Relaxed structures: P6/mmm SrPd5(10-10) on Cmcm Al2TiO5(011)

4 cells of SrPd5(10-10) on 2 of Al2TiO5(011), with [1-21-3] along [100]; the film is strained by +4.5% and −2.5% in the plane and −0.4% along its normal. The learned potential PET-MAD placed the film on the substrate, for up to three pairs of terminations. DFT then relaxed up to 6 Å on each side of the interface, with the rest of the substrate held and the rest of the film rigid, and the same atoms of each slab alone.

The interface (48 Al, 120 O, 60 Pd, 12 Sr and 24 Ti atoms), relaxed in r2SCAN+rVV10:
264
Lattice="-7.1802 0 0 -3.5901 -13.4145 0 0 0 48" pbc="T T F"
O -8.976 -9.37 7.101
O -5.386 -9.37 7.101
O -7.183 -6.997 7.443
O -3.593 -6.997 7.443
Ti -7.182 -8.76 7.601
Ti -3.592 -8.76 7.601
Al -8.975 -11.176 7.83
Al -5.385 -11.176 7.83
O -7.18 -10.959 7.848
O -3.59 -10.959 7.848
O -8.976 -12.979 8.016
O -5.386 -12.979 8.016
Al -7.182 -5.582 8.517
Al -3.591 -5.582 8.517
O -7.181 -3.708 8.568
O -3.591 -3.708 8.568
O -5.387 -5.373 8.796
O -1.797 -5.373 8.796
Al -5.386 -3.437 9.116
Al -1.796 -3.437 9.116
O -7.181 -8.903 9.385
O -3.591 -8.903 9.385
Ti -8.977 -13.302 9.729
Ti -5.387 -13.302 9.729
O -8.976 -11.033 9.685
O -5.385 -11.033 9.685
O -5.386 -1.742 9.792
O -1.796 -1.742 9.792
Al -7.181 -10.804 9.922
Al -3.591 -10.804 9.922
O -7.18 -12.751 10.362
O -3.59 -12.751 10.362
O -7.18 -6.234 10.375
O -3.59 -6.234 10.375
Ti -5.385 -5.725 10.914
Ti -1.794 -5.725 10.914
O -5.387 -3.902 10.91
O -1.797 -3.902 10.91
Al -7.18 -8.195 11.047
Al -3.59 -8.195 11.047
O -8.975 -7.819 11.266
O -5.385 -7.819 11.266
O -7.181 -10.004 11.541
O -3.59 -10.004 11.541
Al -5.386 -2.212 11.678
Al -1.796 -2.212 11.678
O -5.386 -0.31 12.016
O -1.796 -0.31 12.016
O -7.181 -2.043 12.089
O -3.591 -2.043 12.089
Al -7.181 -0.075 12.419
Al -3.591 -0.075 12.419
O -5.385 -5.742 12.707
O -1.795 -5.742 12.707
O -7.18 -7.937 12.979
O -3.59 -7.937 12.979
Al -8.975 -7.563 13.224
Al -5.385 -7.563 13.224
O -7.18 -11.872 13.304
O -3.59 -11.872 13.304
Ti -7.18 -10.039 13.354
Ti -3.59 -10.039 13.354
O -5.385 -3.01 13.686
O -1.795 -3.01 13.686
O -8.975 -9.517 13.893
O -5.385 -9.517 13.893
Ti -7.18 -2.488 14.226
Ti -3.59 -2.488 14.226
O -7.18 -0.655 14.275
O -3.59 -0.655 14.275
Al -5.385 -4.964 14.355
Al -1.795 -4.964 14.355
O -7.18 -4.59 14.601
O -3.59 -4.59 14.601
O -8.975 -6.785 14.872
O -5.385 -6.785 14.872
Al -7.18 -12.448 15.107
Al -3.59 -12.448 15.107
O -7.18 -10.483 15.442
O -3.59 -10.483 15.442
O -8.975 -12.216 15.489
O -5.385 -12.216 15.489
Al -8.975 -10.25 15.824
Al -5.385 -10.25 15.824
O -7.18 -2.499 16.059
O -3.59 -2.499 16.059
O -5.385 -4.694 16.331
O -1.795 -4.694 16.331
Al -7.18 -4.32 16.576
Al -3.59 -4.32 16.576
O -8.975 -8.629 16.656
O -5.385 -8.629 16.656
Ti -8.975 -6.796 16.706
Ti -5.385 -6.796 16.706
O -7.18 -13.182 17.038
O -3.59 -13.182 17.038
O -7.18 -6.274 17.245
O -3.59 -6.274 17.245
Ti -8.975 -12.66 17.577
Ti -5.385 -12.66 17.577
O -8.975 -10.827 17.627
O -5.385 -10.827 17.627
Al -7.18 -1.722 17.707
Al -3.59 -1.722 17.707
O -5.385 -1.347 17.953
O -1.795 -1.347 17.953
O -7.18 -3.542 18.224
O -3.59 -3.542 18.224
Al -8.975 -9.206 18.459
Al -5.385 -9.206 18.459
O -7.18 -8.973 18.841
O -3.59 -8.973 18.841
O -8.975 -7.24 18.794
O -5.385 -7.24 18.794
Al -7.18 -7.008 19.176
Al -3.59 -7.008 19.176
O -8.975 -12.671 19.411
O -5.385 -12.671 19.411
O -7.18 -1.452 19.682
O -3.59 -1.452 19.682
Al -5.385 -1.077 19.928
Al -1.795 -1.077 19.928
O -7.18 -5.386 20.008
O -3.59 -5.386 20.008
Ti -7.18 -3.553 20.057
Ti -3.59 -3.553 20.057
O -8.975 -9.939 20.39
O -5.385 -9.939 20.39
O -5.385 -3.032 20.596
O -1.795 -3.032 20.596
Ti -7.18 -9.417 20.929
Ti -3.59 -9.417 20.929
O -7.18 -7.584 20.979
O -3.59 -7.584 20.979
Al -8.975 -11.893 21.059
Al -5.385 -11.893 21.059
O -7.18 -11.519 21.304
O -3.59 -11.519 21.304
O -5.381 -0.319 21.566
O -1.799 -0.313 21.573
Al -7.175 -5.963 21.847
Al -3.585 -5.969 21.862
O -7.179 -4.014 22.199
O -3.585 -4.009 22.211
O -5.383 -5.74 22.284
O -1.787 -5.741 22.292
Al -5.385 -3.83 22.609
Al -1.788 -3.824 22.627
O -7.173 -9.424 22.747
O -3.574 -9.44 22.762
O -8.974 -11.657 23.001
O -5.383 -11.635 23.03
Al -7.181 -11.253 23.192
Al -3.582 -11.243 23.264
O -5.408 -2.173 23.394
O -1.765 -2.168 23.424
Ti -5.386 -0.308 23.371
Ti -1.792 -0.321 23.376
O -7.172 -13.261 23.945
O -3.584 -6.671 23.93
O -3.596 -13.24 23.96
O -7.161 -6.698 23.95
Al -3.562 -8.703 24.412
Al -7.173 -8.639 24.373
Ti -1.79 -6.163 24.544
O -5.393 -4.333 24.519
O -1.778 -4.316 24.518
O -5.352 -8.384 24.618
O -8.973 -8.337 24.641
Ti -5.364 -6.179 24.555
O -7.268 -10.564 24.825
O -3.486 -10.553 24.927
Al -5.378 -2.637 25.165
Al -1.8 -2.649 25.227
O -5.389 -0.707 25.496
O -1.791 -0.756 25.556
O -3.61 -2.406 25.741
Al -7.173 -0.514 25.766
Al -3.601 -0.522 25.767
O -7.146 -2.413 25.866
O -7.158 -8.495 26.334
O -5.315 -6.441 26.342
O -1.815 -6.356 26.334
O -3.563 -8.454 26.477
Al -5.381 -8.289 26.496
Al -8.937 -8.19 26.527
Ti -7.178 -10.729 26.576
Ti -3.531 -10.75 26.775
O -5.38 -10.211 26.752
O -3.669 -12.57 26.898
O -7.142 -12.521 26.852
O -8.915 -10.073 27.115
Pd -7.993 -6.609 28.537
Sr -3.917 -6.152 28.493
Pd -3.145 -2.836 28.462
Pd -9.632 -13.018 28.708
Pd -5.147 -9.801 28.795
Sr -6.856 -2.946 28.771
Sr -5.722 -13.091 28.857
Sr -8.545 -9.611 29.439
Pd -1.919 -4.634 30.12
Pd -6.194 -7.803 30.174
Pd -4.527 -1.221 30.154
Pd -3.718 -11.364 30.423
Pd -6.628 -5.363 30.843
Pd -4.374 -3.742 30.826
Pd -2.088 -2.124 30.918
Pd -3.893 -8.81 31.03
Pd -8.387 -12.186 31.077
Pd -8.765 -7.113 31.09
Pd -6.989 -0.482 31.072
Pd -6.15 -10.386 31.189
Pd -4.132 -6.253 31.658
Pd -5.887 -12.999 31.823
Pd -6.807 -2.96 31.867
Pd -8.69 -9.687 32.15
Sr -6.358 -7.909 33.317
Pd -5.443 -4.639 33.295
Sr -1.908 -4.612 33.286
Sr -4.557 -1.298 33.302
Pd -1.024 -1.305 33.341
Pd -7.259 -11.395 33.397
Sr -3.715 -11.369 33.414
Pd -2.836 -7.878 33.356
Pd -5.932 -13.01 34.883
Pd -8.625 -9.656 34.883
Pd -4.137 -6.303 34.883
Pd -6.83 -2.949 34.883
Pd -8.4 -12.172 35.657
Pd -6.157 -10.495 35.657
Pd -3.913 -8.818 35.657
Pd -8.849 -7.141 35.657
Pd -6.605 -5.464 35.657
Pd -4.361 -3.788 35.657
Pd -2.118 -2.111 35.657
Pd -7.054 -0.434 35.657
Pd -3.69 -11.334 36.421
Pd -6.383 -7.98 36.421
Pd -1.895 -4.627 36.421
Pd -4.588 -1.273 36.421
Pd -9.522 -13.009 37.957
Sr -5.937 -13.004 37.95
Sr -8.629 -9.65 37.95
Pd -5.034 -9.655 37.957
Pd -7.727 -6.302 37.957
Sr -4.141 -6.296 37.95
Sr -6.834 -2.943 37.95
Pd -3.239 -2.948 37.957
Pd -3.687 -11.334 39.631
Pd -6.38 -7.98 39.631
Pd -1.892 -4.626 39.631
Pd -4.585 -1.273 39.631
Pd -8.37 -12.153 40.224
Pd -6.185 -10.517 40.221
Pd -3.883 -8.799 40.224
Pd -8.878 -7.163 40.221
Pd -6.575 -5.446 40.224
Pd -4.39 -3.809 40.221
Pd -2.087 -2.092 40.224
Pd -7.083 -0.456 40.221
Pd -5.934 -13.013 40.88
Pd -8.626 -9.659 40.88
Pd -4.138 -6.306 40.88
Pd -6.831 -2.952 40.88

The strained slab of P6/mmm SrPd5(10-10) alone (60 Pd and 12 Sr atoms), relaxed in r2SCAN+rVV10:
72
Lattice="-7.1802 0 0 -3.5901 -13.4145 0 0 0 25.6" pbc="T T F"
Pd -9.492 -13.016 6.703
Pd -5.004 -9.662 6.703
Pd -7.697 -6.309 6.703
Pd -3.209 -2.955 6.703
Sr -5.903 -13.015 6.931
Sr -8.596 -9.661 6.931
Sr -4.108 -6.307 6.931
Sr -6.801 -2.954 6.931
Pd -3.658 -11.339 8.242
Pd -6.351 -7.986 8.242
Pd -1.863 -4.632 8.242
Pd -4.556 -1.279 8.242
Pd -8.372 -12.178 9.037
Pd -6.123 -10.5 9.038
Pd -3.885 -8.825 9.037
Pd -8.816 -7.146 9.038
Pd -6.577 -5.471 9.037
Pd -4.328 -3.793 9.038
Pd -2.089 -2.118 9.037
Pd -7.021 -0.439 9.038
Pd -5.902 -13.016 9.885
Pd -8.594 -9.663 9.885
Pd -4.106 -6.309 9.885
Pd -6.799 -2.955 9.885
Pd -7.249 -11.34 11.371
Sr -3.659 -11.338 11.355
Sr -6.352 -7.985 11.355
Pd -2.761 -7.986 11.371
Pd -5.453 -4.633 11.371
Sr -1.864 -4.631 11.355
Sr -4.556 -1.278 11.355
Pd -0.966 -1.279 11.371
Pd -5.903 -13.017 12.894
Pd -8.595 -9.664 12.894
Pd -4.107 -6.31 12.894
Pd -6.8 -2.956 12.894
Pd -8.371 -12.179 13.668
Pd -6.127 -10.502 13.668
Pd -3.883 -8.825 13.668
Pd -8.82 -7.148 13.668
Pd -6.576 -5.471 13.668
Pd -4.332 -3.795 13.668
Pd -2.088 -2.118 13.668
Pd -7.025 -0.441 13.668
Pd -3.661 -11.341 14.432
Pd -6.353 -7.988 14.432
Pd -1.866 -4.634 14.432
Pd -4.558 -1.28 14.432
Pd -9.492 -13.016 15.968
Sr -5.907 -13.011 15.961
Sr -8.6 -9.657 15.961
Pd -5.005 -9.663 15.968
Pd -7.697 -6.309 15.968
Sr -4.112 -6.304 15.961
Sr -6.805 -2.95 15.961
Pd -3.21 -2.955 15.968
Pd -3.658 -11.341 17.642
Pd -6.35 -7.987 17.642
Pd -1.862 -4.633 17.642
Pd -4.555 -1.28 17.642
Pd -8.341 -12.16 18.235
Pd -6.156 -10.524 18.233
Pd -3.853 -8.807 18.235
Pd -8.848 -7.17 18.233
Pd -6.546 -5.453 18.235
Pd -4.361 -3.817 18.233
Pd -2.058 -2.099 18.235
Pd -7.053 -0.463 18.233
Pd -5.904 -13.02 18.891
Pd -8.597 -9.667 18.891
Pd -4.109 -6.313 18.891
Pd -6.802 -2.959 18.891

The interface (48 Al, 120 O, 60 Pd, 12 Sr and 24 Ti atoms), relaxed in r2SCAN+rVV10:
264
Lattice="-7.1802 0 0 -3.5901 -13.4145 0 0 0 48" pbc="T T F"
O -8.976 -9.37 7.228
O -5.386 -9.37 7.228
O -7.183 -6.997 7.571
O -3.593 -6.997 7.571
Ti -7.182 -8.76 7.728
Ti -3.592 -8.76 7.728
Al -8.975 -11.176 7.957
Al -5.385 -11.176 7.957
O -7.18 -10.959 7.976
O -3.59 -10.959 7.976
O -8.976 -12.979 8.144
O -5.386 -12.979 8.144
Al -7.182 -5.582 8.644
Al -3.591 -5.582 8.644
O -7.181 -3.708 8.695
O -3.591 -3.708 8.695
O -5.387 -5.373 8.923
O -1.797 -5.373 8.923
Al -5.386 -3.437 9.244
Al -1.796 -3.437 9.244
O -7.181 -8.903 9.512
O -3.591 -8.903 9.512
O -8.976 -11.033 9.812
O -5.385 -11.033 9.812
Ti -8.977 -13.302 9.856
Ti -5.387 -13.302 9.856
O -5.386 -1.742 9.919
O -1.796 -1.742 9.919
Al -7.181 -10.804 10.049
Al -3.591 -10.804 10.049
O -7.18 -12.751 10.489
O -3.59 -12.751 10.489
O -7.18 -6.234 10.502
O -3.59 -6.234 10.502
Ti -5.385 -5.725 11.041
Ti -1.794 -5.725 11.041
O -5.387 -3.902 11.037
O -1.797 -3.902 11.037
Al -7.18 -8.195 11.175
Al -3.59 -8.195 11.175
O -8.975 -7.819 11.393
O -5.385 -7.819 11.393
O -7.181 -10.004 11.668
O -3.59 -10.004 11.668
Al -5.386 -2.212 11.805
Al -1.796 -2.212 11.805
O -5.386 -0.31 12.143
O -1.796 -0.31 12.143
O -7.181 -2.043 12.216
O -3.591 -2.043 12.216
Al -7.181 -0.075 12.546
Al -3.591 -0.075 12.546
O -5.385 -5.742 12.835
O -1.795 -5.742 12.835
O -7.18 -7.937 13.106
O -3.59 -7.937 13.106
O -7.18 -11.872 13.431
O -3.59 -11.872 13.431
Al -8.975 -7.563 13.351
Al -5.385 -7.563 13.351
Ti -7.18 -10.039 13.481
Ti -3.59 -10.039 13.481
O -5.385 -3.01 13.814
O -1.795 -3.01 13.814
O -8.975 -9.517 14.02
O -5.385 -9.517 14.02
Ti -7.18 -2.488 14.353
Ti -3.59 -2.488 14.353
O -7.18 -0.655 14.402
O -3.59 -0.655 14.402
Al -5.385 -4.964 14.482
Al -1.795 -4.964 14.482
O -7.18 -4.59 14.728
O -3.59 -4.59 14.728
O -8.975 -6.785 14.999
O -5.385 -6.785 14.999
Al -7.18 -12.448 15.234
Al -3.59 -12.448 15.234
O -8.975 -12.216 15.616
O -5.385 -12.216 15.616
O -7.18 -10.483 15.569
O -3.59 -10.483 15.569
Al -8.975 -10.25 15.952
Al -5.385 -10.25 15.952
O -7.18 -2.499 16.186
O -3.59 -2.499 16.186
O -5.385 -4.694 16.458
O -1.795 -4.694 16.458
Al -7.18 -4.32 16.703
Al -3.59 -4.32 16.703
O -8.975 -8.629 16.783
O -5.385 -8.629 16.783
Ti -8.975 -6.796 16.833
Ti -5.385 -6.796 16.833
O -7.18 -13.182 17.166
O -3.59 -13.182 17.166
O -7.18 -6.274 17.372
O -3.59 -6.274 17.372
Ti -8.975 -12.66 17.704
Ti -5.385 -12.66 17.704
O -8.975 -10.827 17.754
O -5.385 -10.827 17.754
Al -7.18 -1.722 17.834
Al -3.59 -1.722 17.834
O -5.385 -1.347 18.08
O -1.795 -1.347 18.08
O -7.18 -3.542 18.351
O -3.59 -3.542 18.351
Al -8.975 -9.206 18.586
Al -5.385 -9.206 18.586
O -8.975 -7.24 18.921
O -5.385 -7.24 18.921
O -7.18 -8.973 18.968
O -3.59 -8.973 18.968
Al -7.18 -7.008 19.303
Al -3.59 -7.008 19.303
O -8.975 -12.671 19.538
O -5.385 -12.671 19.538
O -7.18 -1.452 19.81
O -3.59 -1.452 19.81
O -7.18 -5.386 20.135
O -3.59 -5.386 20.135
Al -5.385 -1.077 20.055
Al -1.795 -1.077 20.055
Ti -7.18 -3.553 20.185
Ti -3.59 -3.553 20.185
O -8.975 -9.939 20.517
O -5.385 -9.939 20.517
O -5.385 -3.032 20.724
O -1.795 -3.032 20.724
Ti -7.18 -9.417 21.056
Ti -3.59 -9.417 21.056
O -7.18 -7.584 21.106
O -3.59 -7.584 21.106
Al -8.975 -11.893 21.186
Al -5.385 -11.893 21.186
O -7.18 -11.519 21.431
O -3.59 -11.519 21.431
O -5.382 -0.308 21.695
O -1.795 -0.307 21.695
Al -7.184 -5.97 21.991
Al -3.591 -5.964 21.981
O -7.18 -4 22.314
O -3.591 -3.995 22.311
O -5.384 -5.73 22.386
O -1.802 -5.728 22.377
Al -5.385 -3.817 22.716
Al -1.796 -3.817 22.718
O -7.182 -9.446 22.883
O -3.596 -9.426 22.873
O -8.977 -11.645 23.142
O -5.384 -11.642 23.147
Al -7.181 -11.26 23.369
Al -3.59 -11.243 23.366
O -5.379 -2.149 23.497
O -1.791 -2.147 23.499
Ti -5.38 -0.319 23.501
Ti -1.789 -0.321 23.5
O -3.584 -13.245 24.047
O -7.183 -6.671 23.976
O -3.601 -6.67 24.028
O -7.174 -13.239 24.054
Al -7.194 -8.67 24.521
Al -3.599 -8.644 24.519
Ti -5.404 -6.16 24.619
Ti -1.789 -6.157 24.622
O -5.383 -4.317 24.594
O -1.791 -4.31 24.586
O -8.978 -8.338 24.738
O -5.405 -8.341 24.743
O -7.206 -10.571 25.031
O -3.591 -10.521 25.006
Al -5.375 -2.644 25.296
Al -1.784 -2.648 25.308
O -5.371 -0.716 25.619
O -1.785 -0.715 25.619
O -7.165 -2.398 25.808
O -3.583 -2.4 25.811
Al -7.171 -0.541 25.897
Al -3.575 -0.54 25.906
O -8.862 -6.351 26.389
O -5.535 -6.358 26.414
O -7.197 -8.485 26.499
O -3.602 -8.375 26.458
Al -8.987 -8.155 26.657
Al -5.407 -8.182 26.654
Ti -7.168 -10.678 26.832
Ti -3.615 -10.714 26.808
O -3.557 -12.494 26.892
O -7.155 -12.514 26.963
O -5.395 -10.095 27.105
O -8.999 -10.047 27.114
Pd -7.055 -5.741 27.986
Pd -8.859 -12.569 28.463
Pd -2.205 -2.269 28.611
Pd -4.128 -8.947 28.951
Pd -4.525 -6.313 29.124
Pd -6.934 -3.325 29.139
Pd -6.279 -13.104 29.245
Pd -2.031 -4.818 29.243
Pd -4.756 -1.564 29.195
Pd -8.696 -9.94 29.259
Pd -6.631 -8.025 29.335
Pd -3.772 -11.503 29.611
Pd -2.042 -7.383 29.586
Pd -7.361 -0.736 29.65
Pd -4.45 -3.93 30.045
Pd -6.223 -10.566 30.082
Sr -6.893 -5.689 31.395
Sr -8.615 -12.495 31.499
Pd -7.86 -9.011 31.525
Pd -3.241 -5.784 31.49
Sr -2.289 -2.353 31.536
Pd -6.025 -2.32 31.48
Pd -5.128 -12.56 31.553
Sr -4.122 -8.991 31.711
Pd -6.443 -10.751 32.988
Pd -4.641 -4.05 32.986
Pd -9.095 -7.371 33.134
Pd -7.315 -0.697 33.114
Pd -6.217 -13.273 33.83
Pd -3.973 -11.596 33.83
Pd -8.91 -9.919 33.83
Pd -6.666 -8.242 33.83
Pd -4.422 -6.566 33.83
Pd -2.178 -4.889 33.83
Pd -7.115 -3.212 33.83
Pd -4.871 -1.535 33.83
Pd -8.685 -12.434 34.605
Pd -4.198 -9.081 34.605
Pd -6.89 -5.727 34.605
Pd -2.402 -2.374 34.605
Pd -10.031 -10.758 36.135
Sr -6.442 -10.751 36.135
Sr -9.135 -7.398 36.135
Pd -5.543 -7.404 36.135
Pd -8.236 -4.05 36.135
Sr -4.647 -4.044 36.135
Sr -7.34 -0.691 36.135
Pd -3.748 -0.697 36.135
Pd -8.684 -12.435 37.636
Pd -4.197 -9.081 37.636
Pd -6.889 -5.728 37.636
Pd -2.401 -2.374 37.636
Pd -6.217 -13.274 38.462
Pd -3.968 -11.595 38.461
Pd -8.91 -9.92 38.462
Pd -6.661 -8.241 38.461
Pd -4.422 -6.566 38.462
Pd -2.173 -4.888 38.461
Pd -7.115 -3.213 38.462
Pd -4.866 -1.534 38.461
Pd -6.439 -10.757 39.244
Pd -9.132 -7.403 39.244
Pd -4.644 -4.049 39.244
Pd -7.337 -0.696 39.244
Sr -8.683 -12.431 40.586
Sr -4.195 -9.077 40.586
Sr -6.888 -5.723 40.586
Sr -2.4 -2.37 40.586
Pd -5.095 -12.435 40.786
Pd -7.788 -9.082 40.786
Pd -3.3 -5.728 40.786
Pd -5.993 -2.374 40.786

The strained slab of P6/mmm SrPd5(10-10) alone (60 Pd and 12 Sr atoms), relaxed in r2SCAN+rVV10:
72
Lattice="-7.1802 0 0 -3.5901 -13.4145 0 0 0 25.6" pbc="T T F"
Pd -8.603 -12.37 6.732
Pd -4.314 -9.164 6.737
Pd -6.808 -5.663 6.732
Pd -2.519 -2.456 6.736
Pd -6.223 -13.356 7.391
Pd -3.916 -11.639 7.385
Pd -9.003 -9.899 7.389
Pd -6.696 -8.177 7.391
Pd -4.429 -6.65 7.394
Pd -2.119 -4.93 7.388
Pd -7.206 -3.191 7.388
Pd -4.901 -1.469 7.391
Pd -6.459 -10.766 7.765
Pd -4.661 -4.059 7.754
Pd -9.153 -7.414 8.106
Pd -7.358 -0.708 8.107
Sr -8.67 -12.421 9.649
Pd -5.152 -12.389 9.63
Pd -7.764 -9.144 9.63
Sr -6.873 -5.711 9.649
Pd -3.358 -5.68 9.63
Pd -5.967 -2.438 9.63
Sr -2.456 -2.402 9.65
Sr -4.247 -9.111 9.651
Pd -9.15 -7.412 11.109
Pd -7.355 -0.706 11.109
Pd -6.458 -10.766 11.23
Pd -4.662 -4.059 11.234
Pd -6.233 -13.281 11.936
Pd -3.989 -11.604 11.936
Pd -8.925 -9.928 11.936
Pd -6.682 -8.251 11.936
Pd -4.438 -6.574 11.936
Pd -2.194 -4.897 11.936
Pd -7.13 -3.22 11.936
Pd -4.886 -1.544 11.936
Pd -8.701 -12.443 12.711
Pd -4.213 -9.089 12.711
Pd -6.906 -5.736 12.711
Pd -2.418 -2.382 12.711
Pd -10.047 -10.766 14.241
Sr -6.458 -10.76 14.24
Sr -9.151 -7.406 14.24
Pd -5.559 -7.412 14.241
Pd -8.252 -4.059 14.241
Sr -4.663 -4.052 14.24
Sr -7.356 -0.699 14.24
Pd -3.764 -0.705 14.241
Pd -8.7 -12.443 15.742
Pd -4.212 -9.089 15.742
Pd -6.905 -5.736 15.742
Pd -2.417 -2.382 15.742
Pd -6.233 -13.282 16.567
Pd -3.984 -11.603 16.567
Pd -8.926 -9.928 16.567
Pd -6.677 -8.249 16.567
Pd -4.438 -6.574 16.567
Pd -2.189 -4.896 16.567
Pd -7.131 -3.221 16.567
Pd -4.882 -1.542 16.567
Pd -6.455 -10.765 17.35
Pd -9.147 -7.411 17.35
Pd -4.66 -4.058 17.35
Pd -7.352 -0.704 17.35
Sr -8.699 -12.439 18.692
Sr -4.211 -9.085 18.692
Sr -6.903 -5.732 18.692
Sr -2.416 -2.378 18.692
Pd -5.111 -12.443 18.892
Pd -7.803 -9.09 18.892
Pd -3.316 -5.736 18.892
Pd -6.008 -2.382 18.892
